Relaxed point defects in Hg2ZnCdS4 (I-4)

Each is one defect in a periodic cell, named by the atoms that it adds and removes. Nearby atoms may have rearranged, and its site needn't be the most stable one. Unless it was free, the lattice is the bulk crystal's, which may come from another functional.

In in place of one Cd atom (Cd5Hg12InS24Zn6, charge +1), relaxed in r2SCAN+rVV10:
48
Lattice="2.8748 -8.6244 -5.735 2.8748 8.6244 -5.735 8.6244 -2.8748 5.735" pbc="T T T"
Hg 5.724 -2.902 -8.609
Zn 8.615 0.015 -8.591
S 4.222 -4.438 -7.243
S 7.262 -1.33 -7.192
S 4.25 1.319 -7.213
Cd 5.752 -5.767 -5.738
Hg 8.677 -2.952 -5.681
In 5.751 -0.001 -5.735
S 4.418 -1.493 -4.267
S 7.076 1.493 -4.259
S 4.416 -7.292 -4.225
S 7.067 -4.238 -4.219
S 12.839 -4.236 -4.228
S 10.207 -1.535 -4.223
S 4.436 4.238 -4.217
Hg 8.63 -5.762 -2.864
Hg 2.925 -5.729 -2.893
Zn 5.765 -2.86 -2.891
Zn 11.513 -2.909 -2.868
Zn 5.727 2.853 -2.874
Hg 8.66 -0.069 -2.816
Hg 2.823 0.035 -2.817
S 10.161 -9.953 -1.522
S 7.097 -7.302 -1.51
S 4.405 -4.169 -1.529
S 10.139 -4.193 -1.515
S 1.341 -1.558 -1.526
S 7.066 -1.534 -1.508
S 4.406 1.529 -1.514
S 10.152 1.539 -1.535
S 7.092 4.184 -1.542
Cd 8.641 -8.625 -0.013
Hg 11.453 -5.78 -0.039
Hg 5.784 -5.711 -0.041
Cd 2.88 -2.857 -0.005
Cd 8.594 -2.881 -0.008
Hg 5.736 0.004 0.048
Hg 11.471 0.051 0.048
Cd 8.622 2.87 -0.013
S 9.963 -7.109 1.522
S 7.279 -4.405 1.518
S 9.939 -1.355 1.491
S 4.177 -1.349 1.54
S 7.303 1.353 1.513
Zn 8.624 -5.753 2.85
Hg 5.751 -2.859 2.881
Zn 8.627 -0.005 2.858
Hg 8.618 -2.876 5.725
